Relaxed structures: amorphous C50H50 at 2.273 g/cm³

A learned potential made each cell by melting and quenching, and DFT then relaxed it at 0 K.

A cell of the glass, at a fixed density (76 C and 76 H atoms), relaxed in r2SCAN+rVV10:
152
Lattice="8.9746 0 0 0 8.9746 0 0 0 8.9746" pbc="T T T"
C 3.754 3.097 0.134
C 0.82 7.308 0.084
H 6.429 1.323 0.24
C 7.762 5.138 0.173
C 1.928 8.276 0.422
C 0.503 1.353 0.527
H 4.021 2.099 0.492
H 6.002 6.381 0.508
C 7.528 8.458 0.549
C 0.856 2.826 0.566
C 3.174 7.505 0.603
H 7.091 7.504 0.755
H 8.474 1.36 0.937
H 2.523 4.586 0.935
C 0.01 5.128 0.901
C 4.341 8.399 0.929
C 5.619 4.392 1.047
C 6.533 5.554 0.957
H 3.921 0.375 1.197
C 1.337 0.362 1.344
C 3.274 3.906 1.308
C 0.411 6.505 1.319
H 6.473 2.192 1.417
C 0.546 3.91 1.39
H 3.063 6.824 1.423
H 2.999 1.638 1.517
H 7.827 8.85 1.516
H 6.212 3.686 1.584
H 4.152 5.714 1.701
H 8.513 7.001 1.751
H 5.301 0.988 1.868
C 4.408 4.679 1.866
H 6.804 5.878 1.967
H 0.616 8.861 1.998
H 2.787 3.317 2.06
H 2.118 5.655 2.135
C 5.042 7.867 2.125
C 2.291 1.148 2.153
C 5.926 1.769 2.238
H 5.092 6.8 2.156
H 6.055 8.217 2.208
H 8.709 1.599 2.273
H 7.57 3.527 2.33
C 1.315 6.281 2.476
H 1.729 1.926 2.635
H 5.255 2.547 2.632
H 2.804 0.56 2.89
C 0.487 3.994 2.906
H 4.466 8.168 2.984
H 7.031 0.26 3.141
H 8.38 5.765 3.089
H 2.855 7.639 3.147
C 8.251 1.844 3.207
C 8.165 3.326 3.221
H 1.304 8.281 3.173
C 6.879 1.314 3.269
C 0.413 5.442 3.335
C 1.83 7.375 3.35
H 1.323 3.497 3.384
C 4.62 4.609 3.377
H 5.444 5.313 3.503
H 3.286 6.124 3.513
H 4.378 0.804 3.582
H 2.556 4.567 3.595
H 8.559 8.063 3.633
H 3.048 2.641 3.776
H 6.979 4.854 3.834
H 5.922 8.522 3.776
C 3.366 5.163 3.969
H 7.203 6.473 4.026
C 4.923 3.38 4.087
H 4.926 6.827 4.098
C 8.969 1.072 4.211
C 7.373 3.975 4.311
H 1.672 2.324 4.45
C 3.814 2.52 4.525
C 4.191 1.06 4.622
C 1.249 1.375 4.617
C 8.597 8.629 4.581
C 6.516 1.686 4.677
C 6.196 3.137 4.719
C 0.685 5.825 4.755
C 1.534 7.02 4.81
C 5.941 8.447 4.823
C 3.25 0.036 5.142
H 5.688 5.245 5.111
C 7.279 6.601 5.111
C 5.058 7.271 5.088
C 1.895 0.318 5.194
H 1.292 5.064 5.174
C 5.497 0.823 5.295
H 7.405 1.578 5.272
C 7.309 8.098 5.285
C 0.887 8.242 5.333
C 3.246 5.339 5.447
C 3.71 7.728 5.414
H 8.942 2.523 5.488
H 3.386 2.872 5.475
H 1.23 3.656 5.507
C 8.109 4.375 5.575
C 8.463 5.844 5.646
C 5.927 6.122 5.678
H 6.057 3.327 5.781
C 2.714 6.705 5.751
C 0.258 3.463 5.927
H 4.201 5.26 5.876
H 2.671 4.568 5.954
H 8.512 1.241 6.32
H 7.385 4.197 6.329
H 0.638 8.172 6.366
H 4.909 3.73 6.674
C 5.524 1.072 6.783
C 7.096 8.213 6.757
H 5.43 2.139 6.94
H 6.168 7.685 6.886
H 3.051 2.741 7.033
C 8.82 6.466 6.982
C 5.919 5.577 7.101
H 3.903 8.647 7.076
C 2.33 6.933 7.215
H 2.187 8.005 7.215
C 8.12 1.293 7.322
H 7.102 3.11 7.303
C 0.291 3.301 7.349
H 6.903 5.214 7.265
C 6.839 0.552 7.372
C 8.156 7.542 7.421
C 4.968 4.467 7.465
H 3.955 4.805 7.493
C 4.456 0.392 7.636
H 1.113 0.634 7.554
C 7.985 2.686 7.761
H 5.845 6.344 7.843
C 1.074 6.356 7.811
H 4.317 6.725 7.915
H 3.707 1.094 7.991
C 2.723 3.038 8.021
H 1.263 5.327 8.122
C 0.219 0.658 8.17
C 1.348 3.175 8.21
H 7.871 5.858 8.347
C 3.333 6.644 8.314
H 5.452 7.674 8.36
H 2.182 8.875 8.533
H 5.813 2.871 8.567
H 3.185 5.62 8.623
C 8.692 8.229 8.589
C 5.141 3.7 8.746
H 7.528 4.202 8.719
C 5.183 8.651 8.728
C 6.505 0.333 8.822
H 7.813 2.676 8.83

A cell of the glass, at a fixed density (76 C and 76 H atoms), relaxed in r2SCAN+rVV10:
152
Lattice="8.9746 0 0 0 8.9746 0 0 0 8.9746" pbc="T T T"
H 8.02 3.749 0.015
H 7.087 5.835 0.04
C 1.766 6.397 0.046
C 6.955 3.756 0.231
H 6.647 7.413 0.326
H 8.742 5.966 0.398
H 0.432 4.297 0.477
H 0.844 0.218 0.553
H 0.081 2.015 0.598
H 4.544 2.362 0.589
H 2.833 4.591 0.604
C 6.661 5.128 0.725
H 5.6 5.294 0.7
C 8.96 8.59 0.727
H 5.7 0.397 0.809
H 3.83 0.755 0.836
C 2.389 3.628 0.796
C 4.324 7.314 0.849
H 6.722 1.848 0.92
C 2.762 0.795 0.961
H 4.572 4.028 0.97
H 5.295 6.894 1.057
H 0.4 7.674 1.061
H 4.402 8.331 1.148
H 2.436 8.743 1.054
C 0.981 3.798 1.252
C 6.787 2.806 1.359
C 4.473 3.048 1.421
C 1.985 6.472 1.386
H 7.801 7.115 1.362
H 7.785 1.133 1.467
C 0.28 2.529 1.522
C 8.188 0.243 1.844
C 3.39 6.659 1.834
H 3.715 5.612 1.851
C 3.112 2.982 2.011
H 7.324 8.651 2.099
H 4.809 0.885 2.22
C 2.493 1.587 2.19
C 7.976 2.934 2.177
C 7.122 5.339 2.16
C 5.614 2.815 2.29
C 0.966 6.029 2.334
C 7.685 6.728 2.338
C 0.605 4.65 2.484
H 5.054 5.6 2.516
H 1.645 8.207 2.479
C 1.015 1.725 2.555
C 8.103 4.339 2.644
H 5.402 8.103 2.609
H 6.414 0.928 2.816
H 6.91 7.286 2.827
C 5.466 1.442 2.873
C 0.125 0.528 3.033
H 3.019 1.083 2.979
H 7.831 2.297 3.011
H 3.236 4.812 3.11
C 5.884 5.201 3.059
C 0.086 6.917 3.107
C 3.61 7.252 3.211
C 0.894 8.236 3.261
H 0.972 2.411 3.38
C 3.194 3.759 3.368
C 5.661 3.772 3.425
C 4.694 8.003 3.407
H 7.903 4.329 3.692
H 6.94 8.404 3.933
C 0.992 4.458 3.98
H 2.032 6.204 3.992
H 6.483 3.534 4.079
C 4.426 3.566 4.225
C 4.975 1.223 4.264
H 6.175 6.916 4.345
C 2.657 7.006 4.337
H 3.186 0.558 4.38
C 8.465 0.736 4.447
H 1.68 1.219 4.395
H 6.758 1.97 4.407
C 2.12 3.687 4.405
C 6.028 5.859 4.372
C 8.714 6.441 4.467
C 4.83 8.899 4.518
H 8.244 2.894 4.59
C 1.691 8.147 4.569
H 1.92 2.663 4.675
C 7.728 1.98 4.838
C 7.555 8.562 4.811
C 2.277 0.493 4.897
C 0.252 5.196 4.89
H 6.844 5.379 4.869
H 4.381 4.356 4.953
H 5.177 5.721 4.992
H 0.309 0.7 5.136
C 4.528 2.347 5.151
H 2.49 4.115 5.328
H 3.618 5.445 5.289
C 8.029 7.252 5.287
H 1.056 7.845 5.387
H 4.458 8.605 5.468
H 6.857 8.966 5.517
C 3.311 6.441 5.57
H 5.407 2.605 5.756
H 4.234 6.929 5.808
H 7.565 2.005 5.902
H 0.5 2.656 5.964
H 6.014 4.103 6.007
C 8.673 4.632 6.078
C 3.424 2.211 6.203
C 2.44 1.103 6.255
H 1.51 1.635 6.426
H 1.534 5.748 6.536
H 6.056 8.165 6.506
C 7.59 5.249 6.646
H 3.921 8.273 6.616
C 0.278 3.435 6.668
C 2.465 6.242 6.743
C 7.627 6.729 6.654
H 5.439 0.898 6.839
H 0.32 0.601 6.921
H 7.56 0.685 6.86
C 6.339 4.498 6.975
H 0.651 7.5 6.973
H 1.224 3.719 7.134
H 3.523 4.151 7.082
C 6.381 7.419 7.216
C 3.248 3.131 7.274
C 8.404 0.618 7.52
H 6.9 2.5 7.483
H 8.641 3.047 7.461
C 5.248 5.318 7.513
C 2.553 0.353 7.567
C 5.212 6.616 7.601
C 8.814 7.185 7.615
H 1.77 8.58 7.632
C 3.877 8.632 7.623
C 4.97 0.667 7.798
C 6.36 3.335 7.905
H 5.331 3.022 7.996
H 4.482 4.79 8.041
H 0.418 5.184 7.978
C 2.771 6.553 8.014
H 8.409 1.518 8.118
H 4.514 1.588 8.1
C 4.046 7.273 8.324
C 8.277 8.379 8.376
C 2.656 2.787 8.482
C 0.404 6.116 8.517
C 6.808 8.101 8.497
H 6.723 1.176 8.643
C 2.267 1.369 8.648
H 1.188 1.437 8.654
C 6.041 0.364 8.764

A cell of the glass, at a fixed density (76 C and 76 H atoms), relaxed in r2SCAN+rVV10:
152
Lattice="8.9746 0 0 0 8.9746 0 0 0 8.9746" pbc="T T T"
H 8.632 0.952 0.002
C 3.249 8.075 0.031
C 7.841 4.547 0.125
C 8.343 5.971 0.144
C 1.719 8.184 0.051
H 3.138 6.035 0.262
H 7.561 6.688 0.282
C 4.042 0.287 0.413
C 3.215 2.597 0.412
C 5.556 8.914 0.38
C 6.823 2.045 0.523
C 6.426 4.499 0.539
C 5.823 3.146 0.654
H 1.811 5.173 0.71
H 4.665 6.623 0.676
C 3.615 6.841 0.762
H 8.781 8.081 0.78
H 7.802 2.397 0.858
C 8.87 3.781 0.863
H 0.072 6.089 0.942
H 5.551 7.984 0.916
C 1.875 2.61 0.959
H 1.525 1.617 1.125
H 7.397 0.16 1.249
C 6.497 0.771 1.223
C 0.774 8.287 1.237
H 6.329 5.051 1.462
H 4.522 5.126 1.581
C 3.862 2.211 1.705
H 7.075 7.032 1.659
C 3.829 0.735 1.84
H 0.009 1.301 1.796
C 4.994 3.063 1.914
H 0.949 7.442 1.871
H 2.815 0.495 2.118
C 1.804 3.553 2.088
C 0.405 3.906 2.136
H 1.387 5.893 2.05
C 0.507 0.424 2.188
C 3.176 6.917 2.18
C 4.285 4.378 2.316
H 8.642 6.219 2.307
H 5.426 6.743 2.315
H 2.679 7.852 2.37
H 3.215 2.467 2.501
C 2.772 4.443 2.487
C 6.472 6.67 2.46
H 5.051 8.191 2.603
C 6.049 0.974 2.697
H 7.856 2.602 2.747
H 7.016 4.102 2.674
C 2.26 5.867 2.693
H 1.367 0.742 2.757
C 4.788 0.207 2.9
H 3.988 6.958 2.863
H 8.797 8.973 2.885
C 5.788 2.433 2.979
C 7.035 3.149 3.18
H 4.748 4.783 3.208
C 8.497 5.926 3.325
C 0.113 4.558 3.43
C 7.066 6.142 3.514
C 7.021 0.514 3.733
H 7.923 1.083 3.699
H 0.665 2.111 3.748
H 0.17 7.833 3.722
H 7.227 8.43 3.662
H 2.464 1.41 3.812
H 1.11 4.765 3.761
H 4.856 6.536 3.761
H 5.203 2.468 3.879
H 3.641 2.627 3.979
C 1.782 6.478 3.976
C 0.367 6.852 4.105
H 3.334 8.457 4.164
C 4.295 8.949 4.335
H 5.446 4.175 4.481
H 1.404 0.168 4.556
C 2.987 1.998 4.554
C 7.293 3.423 4.603
H 2.208 3.888 4.638
H 3.67 4.963 4.623
H 6.577 0.688 4.696
C 0.616 2.548 4.741
C 8.715 3.757 4.662
C 6.422 5.883 4.818
C 5.055 6.534 4.807
C 2.591 6.71 4.993
C 6.291 4.414 5.111
H 7.142 2.545 5.206
C 1.995 2.957 5.153
H 0.112 6.84 5.159
C 5.043 7.968 5.23
H 8.893 8.553 5.163
C 3.883 1.075 5.293
H 5.747 2.023 5.324
H 4.207 3.603 5.333
C 3.801 5.829 5.266
C 0.773 0.176 5.437
H 8.078 1.326 5.403
H 7.055 6.409 5.537
H 6.045 8.282 5.479
C 0.116 1.511 5.686
C 8.95 4.607 5.804
H 8.2 5.342 5.934
H 3.359 0.471 6.015
C 4.938 1.886 6.012
C 2.142 7.288 6.238
H 4.485 8.006 6.16
C 4.532 3.307 6.316
C 5.804 4.1 6.508
C 1.413 8.382 6.514
H 7.17 0.683 6.607
C 1.958 3.416 6.59
C 1.016 4.535 6.589
C 3.423 5.372 6.646
H 2.419 1.253 6.707
H 5.418 1.403 6.846
H 7.81 8.091 6.783
H 6.535 6.665 7.026
C 8.97 1.925 7.124
H 6.541 3.517 7.058
C 3.362 3.911 7.078
H 5.614 5.002 7.067
H 8.323 6.12 7.093
C 2.438 6.17 7.09
H 8.126 2.604 7.211
H 5.411 0.018 7.304
C 7.491 8.951 7.367
H 4.874 6.808 7.536
C 1.249 2.522 7.644
C 2.132 1.271 7.732
C 1.295 5.463 7.691
H 4.198 1.671 7.798
C 5.895 7.072 7.788
H 0.216 7.34 7.808
C 1.224 0.037 7.864
C 8.761 0.662 7.949
C 0.051 6.297 7.883
H 3.464 7.92 7.947
C 6.112 8.54 7.985
H 7.903 4.199 8.07
H 6.932 1.859 8.437
C 3.446 1.419 8.508
C 3.27 3.969 8.601
H 6.117 6.558 8.695
H 5.175 3.022 8.773
C 1.856 4.591 8.795
H 5.841 5.046 8.796
H 1.53 7.157 8.798
H 4.058 4.619 8.937
C 1.049 3.333 8.964

A cell of the glass, at a fixed density (76 C and 76 H atoms), relaxed in r2SCAN+rVV10:
152
Lattice="8.9746 0 0 0 8.9746 0 0 0 8.9746" pbc="T T T"
C 0.682 0.732 0.117
C 4.681 0.677 0.18
C 4.522 6.312 0.282
C 0.226 2.053 0.398
C 8.775 6.455 0.388
C 8.01 2.579 0.45
H 5.705 3.778 0.454
C 3.583 5.144 0.53
H 6.696 0.027 0.752
C 6.079 0.928 0.772
C 1.287 2.986 0.766
H 7.527 4.61 0.829
H 6.737 5.673 0.827
C 1.027 5.546 0.896
H 3.944 0.618 0.962
H 1.908 8.33 1.065
H 4.184 2.745 1.171
C 8.102 3.818 1.231
C 0.552 4.191 1.21
H 5.6 7.838 1.257
C 1.188 0.12 1.401
C 8.352 7.316 1.439
C 5.259 6.837 1.463
C 2.237 2.353 1.72
C 6.384 5.949 1.81
H 1.347 6.092 1.763
H 5.695 3.924 1.937
C 3.431 4.576 1.939
C 3.503 3.073 1.953
C 2.061 1.085 2.11
H 8.264 1.691 2.106
H 6.042 2.489 2.147
H 4.184 8.711 2.06
C 6.172 1.419 2.217
H 7.683 3.63 2.221
H 3.324 6.934 2.158
C 0.224 8.267 2.232
H 2.448 4.844 2.254
C 7.513 6.661 2.482
C 5.769 4.797 2.556
C 4.3 6.698 2.6
H 8.792 4.999 2.748
H 1.969 7.133 2.66
C 7.567 1.277 2.795
H 3.98 2.717 2.841
C 4.375 5.236 2.908
H 6.216 8.176 2.94
C 8.145 8.898 3.139
C 4.184 8.956 3.104
C 1.175 7.567 3.244
C 2.769 0.571 3.297
C 5.246 0.999 3.333
H 0.277 3.317 3.277
H 6.353 4.473 3.404
H 1.491 4.661 3.352
C 8.36 5.764 3.354
C 7.136 7.814 3.359
H 0.66 1.715 3.547
C 4.534 7.644 3.679
H 4.818 1.878 3.771
H 2.897 1.471 3.879
C 7.695 2.114 4.044
C 0.149 2.536 4.019
H 8.605 0.098 4.101
H 5.876 0.619 4.107
H 6.993 2.943 4.051
H 7.748 5.244 4.08
C 0.529 6.437 4.068
C 1.851 8.651 4.066
H 3.101 3.267 4.217
H 2.947 6.83 4.192
C 1.499 5.251 4.254
C 4.049 5.11 4.37
H 1.13 0.33 4.536
H 4.791 3.175 4.635
C 2.8 5.864 4.634
C 3.877 3.718 4.816
C 6.827 7.585 4.825
H 7.489 1.505 4.924
H 6.078 5.265 4.851
C 5.317 7.239 4.88
H 2.406 8.212 4.881
H 1.929 2.449 4.981
H 3.48 0.966 5.098
C 5.169 5.762 5.131
C 0.963 2.878 5.219
H 6.958 8.584 5.233
H 5.644 2.042 5.44
C 1.153 4.34 5.441
C 0.209 7.029 5.449
H 0.189 8.122 5.388
H 6.058 3.633 5.668
H 7.734 4.066 5.749
H 7.54 5.69 5.657
H 5.744 0.376 5.79
C 7.698 6.744 5.78
H 4.978 7.757 5.759
H 0.24 4.71 5.893
C 3.832 1.129 6.089
C 5.291 1.293 6.098
C 2.543 6.024 6.076
C 3.472 3.694 6.248
H 5.066 5.602 6.198
H 3.661 8.043 6.191
H 1.541 0.223 6.255
H 7.238 2.534 6.34
C 6.939 3.561 6.274
H 0.14 1.328 6.441
C 1.319 6.782 6.381
C 2.264 4.599 6.468
C 0.627 2.293 6.562
H 3.375 6.406 6.646
C 3.219 2.299 6.772
H 4.281 4.128 6.839
C 3.514 8.869 6.863
H 6.636 0.045 7.044
H 8.358 8.916 6.991
H 5.616 1.529 7.091
H 8.891 2.908 7.09
C 2.068 8.883 7.144
C 7.376 7.046 7.231
C 1.867 2.177 7.436
H 6.335 6.758 7.393
C 7.47 8.498 7.449
H 6.164 5.054 7.532
H 8.741 5.508 7.539
C 6.688 4.114 7.618
C 1.513 7.593 7.56
H 3.82 2.266 7.654
H 5.317 8.181 7.74
H 0.698 4.544 7.836
C 1.774 4.535 7.874
H 7.081 1.547 7.959
H 0.598 7.818 8.044
H 4.997 2.978 8.077
H 7.635 4.322 8.082
C 8.269 6.256 8.137
C 4.361 8.544 8.103
C 1.857 0.902 8.184
C 2.04 3.234 8.464
C 5.936 3.215 8.538
H 5.268 6.021 8.514
C 2.45 6.931 8.457
H 7.467 8.651 8.508
H 8.882 0.123 8.707
H 4.421 1.61 8.706
H 3.074 3.163 8.738
C 3.699 7.346 8.661
H 2.704 0.923 8.838
C 6.772 2.006 8.888
H 3.987 4.375 8.874
C 2.214 5.55 8.908

A cell of the glass, at a fixed density (76 C and 76 H atoms), relaxed in r2SCAN+rVV10:
152
Lattice="8.9746 0 0 0 8.9746 0 0 0 8.9746" pbc="T T T"
H 3.258 4.031 0.11
H 0.555 8.655 0.145
H 2.524 0.711 0.183
H 0.948 1.392 0.241
H 3.802 2.325 0.325
H 4.641 8.464 0.349
C 8.785 3.262 0.39
C 6.755 4.604 0.352
H 5.731 4.304 0.514
H 6.493 1.755 0.735
C 2.153 5.906 0.671
H 3.118 8.08 0.74
C 6.947 8.261 0.675
H 7.99 8.501 0.665
C 0.692 5.614 0.76
C 6.672 6.842 0.873
C 2.946 4.627 0.955
H 4.642 5.808 1.012
C 0.647 4.204 1.2
H 5.64 6.824 1.177
H 8.693 1.285 1.284
C 3.818 2.22 1.396
H 0.055 7.513 1.351
H 1.482 0.459 1.538
H 1.755 1.878 1.549
H 4.171 1.226 1.628
C 6.667 1.376 1.738
C 3.975 5.425 1.735
C 8.931 6.501 1.695
H 4.523 2.94 1.781
C 8.415 3.683 1.825
C 7.24 4.678 1.767
C 2.98 7.93 1.767
H 5.231 8.781 1.779
C 6.292 8.946 1.8
C 2.011 3.892 1.887
C 7.509 6.174 1.912
C 2.804 6.479 1.918
C 2.495 2.446 2.067
C 8.096 1.384 2.164
H 3.86 8.295 2.261
C 1.824 8.74 2.276
H 6.027 1.952 2.358
H 5.86 3.295 2.488
H 0.958 8.171 2.505
H 8.319 0.478 2.694
H 6.643 8.53 2.74
C 6.185 4.275 2.761
H 5.62 7.048 2.755
C 8.564 2.626 2.853
C 4.874 5.084 2.933
H 7.262 6.517 2.902
H 0.64 2.471 2.987
C 0.496 6.363 3.045
C 1.98 6.128 3.129
C 2.021 4.633 3.192
H 4.069 6.917 3.323
C 5.031 6.489 3.445
C 2.299 0.374 3.521
C 2.691 1.828 3.469
H 0.028 5.491 3.484
H 4.798 8.771 3.541
H 3.769 1.828 3.648
H 4.277 4.506 3.626
H 6.101 1.69 3.724
H 0.168 7.206 3.655
C 6.979 4.184 4.046
H 7.75 0.143 4.088
H 7.535 5.107 4.06
C 8.034 3.084 4.194
H 7.286 7.498 4.246
H 0.346 0.793 4.431
C 2.133 4.056 4.388
C 2.325 6.96 4.409
C 2.612 8.432 4.443
H 4.446 2.988 4.524
C 5.105 8.504 4.529
H 1.018 2.338 4.588
C 2.061 2.601 4.596
H 8.865 3.62 4.634
C 8.331 0.639 4.848
C 6.127 1.749 4.793
C 5.355 7.011 4.799
H 1.378 6.955 4.944
H 5.344 4.935 5.025
C 6.816 7.069 5.125
C 7.617 1.951 5.154
C 5.277 2.9 5.212
C 6.068 4.165 5.176
H 8.946 5.598 5.157
H 7.243 6.106 5.225
C 5.657 0.467 5.271
C 3.135 6.126 5.253
C 2.702 4.857 5.398
H 3.072 8.665 5.385
H 0.156 7.841 5.53
H 3.025 1.159 5.786
C 2.511 2.095 5.928
C 4.432 6.403 5.887
C 8.482 8.61 5.946
H 0.728 3.596 6.209
C 0.188 5.634 6.21
H 1.147 6.101 6.319
C 7.187 7.939 6.289
H 1.605 1.907 6.467
H 1.16 0.549 6.587
C 4.787 2.83 6.624
C 6.576 4.438 6.553
H 6.747 5.487 6.628
C 6.105 8.955 6.568
C 7.716 2.29 6.664
C 3.058 4.362 6.697
H 8.452 6.273 6.689
C 3.336 2.927 6.82
C 0.165 4.291 6.812
H 2.238 7.864 6.836
H 6.718 2.099 6.985
C 4.27 5.173 7.044
C 4.406 7.283 7.002
C 0.253 0.245 7.074
H 5.135 1.946 7.133
C 7.776 3.721 7.088
H 6.522 0.716 7.211
H 7.305 7.376 7.199
C 5.295 4.096 7.265
C 4.98 8.415 7.291
H 2.259 4.592 7.381
H 2.77 0.908 7.483
C 8.539 1.432 7.655
H 1.9 5.994 7.653
H 3.124 2.638 7.847
H 0.682 4.329 7.757
C 2.125 7.954 7.919
H 6.06 6.166 7.976
C 3.916 6.345 7.991
H 1.348 2.603 8.099
H 0.083 7.348 8.096
C 0.681 8.247 8.128
H 7.765 6.073 8.235
C 2.937 0.231 8.288
H 7.803 1.007 8.334
H 5.297 3.865 8.301
C 2.503 6.55 8.35
C 4.428 0.096 8.462
H 4.908 1.05 8.643
C 0.501 2.157 8.609
C 7.557 3.603 8.589
H 6.975 2.69 8.674
H 0.273 5.698 8.747
C 6.804 5.953 8.707
H 6.552 8.607 8.711
H 4.542 6.491 8.84

A cell of the glass, at a fixed density (76 C and 76 H atoms), relaxed in r2SCAN+rVV10:
152
Lattice="8.9746 0 0 0 8.9746 0 0 0 8.9746" pbc="T T T"
C 5.038 0.24 0.021
C 6.598 2.352 0.074
H 7.113 7.146 0.057
C 3.885 1.207 0.167
C 7.643 0.538 0.259
C 8.076 2.023 0.347
H 4.138 5.835 0.316
H 5.406 6.939 0.305
H 2.78 7.427 0.262
H 8.471 4.471 0.391
C 6.249 0.953 0.466
H 2.42 5.696 0.577
C 1.362 0.743 0.664
C 4.257 2.72 0.656
C 6.384 4.701 0.745
C 5.767 3.275 0.899
H 1.05 3.734 0.95
C 0.641 8.406 0.899
H 4.929 8.573 0.877
C 2.812 0.467 1.01
C 4.773 6.408 0.97
C 7.505 7.258 1.049
C 7.822 4.77 1.197
C 2.817 7.871 1.242
H 1.02 1.523 1.316
H 8.516 2.351 1.261
H 3.535 4.788 1.29
C 8.186 8.568 1.279
H 6.126 1.01 1.54
C 5.738 5.612 1.721
C 8.214 6.146 1.656
C 4.031 7.312 1.831
C 1.437 7.633 1.91
H 2.945 0.852 2.003
H 2.626 2.506 2.036
C 3.619 2.907 2.001
C 0.699 6.29 2.083
C 6.721 6.678 2.175
C 8.13 3.926 2.343
C 3.662 4.37 2.263
H 7.296 1.994 2.519
C 5.761 3.271 2.473
H 4.883 1.306 2.629
C 1.249 5.168 2.579
H 0.905 2.004 2.718
C 5.109 4.659 2.729
C 8.061 0.071 2.77
H 8.398 1.088 2.823
C 0.417 4.022 2.766
C 4.665 2.322 2.928
C 7.153 2.982 2.899
C 4.593 7.749 2.961
C 6.064 7.714 3.006
H 1.584 0.447 3.061
C 2.639 5.07 3.083
H 3.047 6.061 3.106
H 3.47 0.471 3.33
C 1.382 8.375 3.266
C 6.689 8.867 3.251
C 0.944 2.844 3.391
H 8.663 7.251 3.361
H 6.145 0.715 3.656
H 1.96 2.954 3.698
H 7.284 5.287 3.701
C 8.94 8.233 3.676
C 3.749 8.554 3.861
H 7.314 2.893 3.955
H 2.629 4.708 4.108
C 5.216 5.168 4.137
H 2.505 6.87 4.132
H 0.306 2.617 4.207
H 4.769 6.156 4.219
C 2.417 7.92 4.285
C 4.298 2.368 4.396
H 8.777 6.186 4.389
H 0.945 1.087 4.523
H 3.564 1.609 4.586
H 3.784 3.292 4.59
C 6.651 5.213 4.567
H 0.954 4.645 4.701
H 4.35 8.902 4.665
H 4.642 4.565 4.808
H 7.674 1.216 5.03
H 6.924 4.275 5.029
H 5.993 1.309 5.074
H 2.27 2.607 5.085
H 6.156 3.008 5.098
C 8.674 8.117 5.178
C 5.469 2.217 5.329
C 8.512 6.634 5.339
H 6.463 7.17 5.323
H 2.398 5.991 5.428
H 7.706 8.547 5.392
H 8.234 2.77 5.45
C 7.054 6.281 5.529
C 0.765 1.231 5.569
H 8.507 4.218 5.571
C 8.31 1.735 5.726
C 0.549 4.553 5.691
H 3.221 4.373 5.835
C 2.067 7.986 5.821
H 5.277 8.932 5.92
C 1.761 2.325 5.967
H 4.689 7.331 5.99
H 3.142 0.752 6.121
C 0.759 8.766 6.075
C 0.486 5.944 6.232
C 1.893 6.477 6.254
H 5.39 4.3 6.389
H 4.692 5.859 6.409
C 4.603 8.293 6.477
C 3.164 8.732 6.516
H 2.583 2.019 6.585
C 1.342 3.636 6.558
C 5.317 2.185 6.822
C 2.697 4.31 6.78
C 5.381 5.223 6.93
C 6.764 5.785 6.901
H 4.984 1.221 7.125
C 7.846 1.663 7.141
H 7.471 4.996 7.123
H 4.571 2.881 7.159
H 0.112 5.924 7.242
H 6.896 3.513 7.275
H 7.201 8.526 7.271
H 3.289 3.668 7.411
C 2.536 5.659 7.412
C 6.618 2.495 7.522
H 3.488 6.098 7.649
H 6.984 6.547 7.632
H 2.875 8.791 7.556
C 0.355 8.873 7.554
C 7.876 0.262 7.729
H 1.907 1.413 7.749
H 8.737 4.247 7.815
C 0.555 3.508 7.852
H 4.971 4.997 7.899
H 5.943 7.648 7.941
C 5.006 8.162 7.892
C 8.924 2.189 8.107
C 1.013 1.113 8.225
H 3.466 1.407 8.169
H 1.615 7.388 8.231
H 4.254 7.465 8.221
H 8.897 7.001 8.409
C 0.656 7.78 8.487
H 6.365 5.09 8.732
C 1.846 5.309 8.737
H 0.896 5.784 8.85
H 2.298 3.161 8.92
H 3.828 3.389 8.903
C 1.49 3.865 8.949
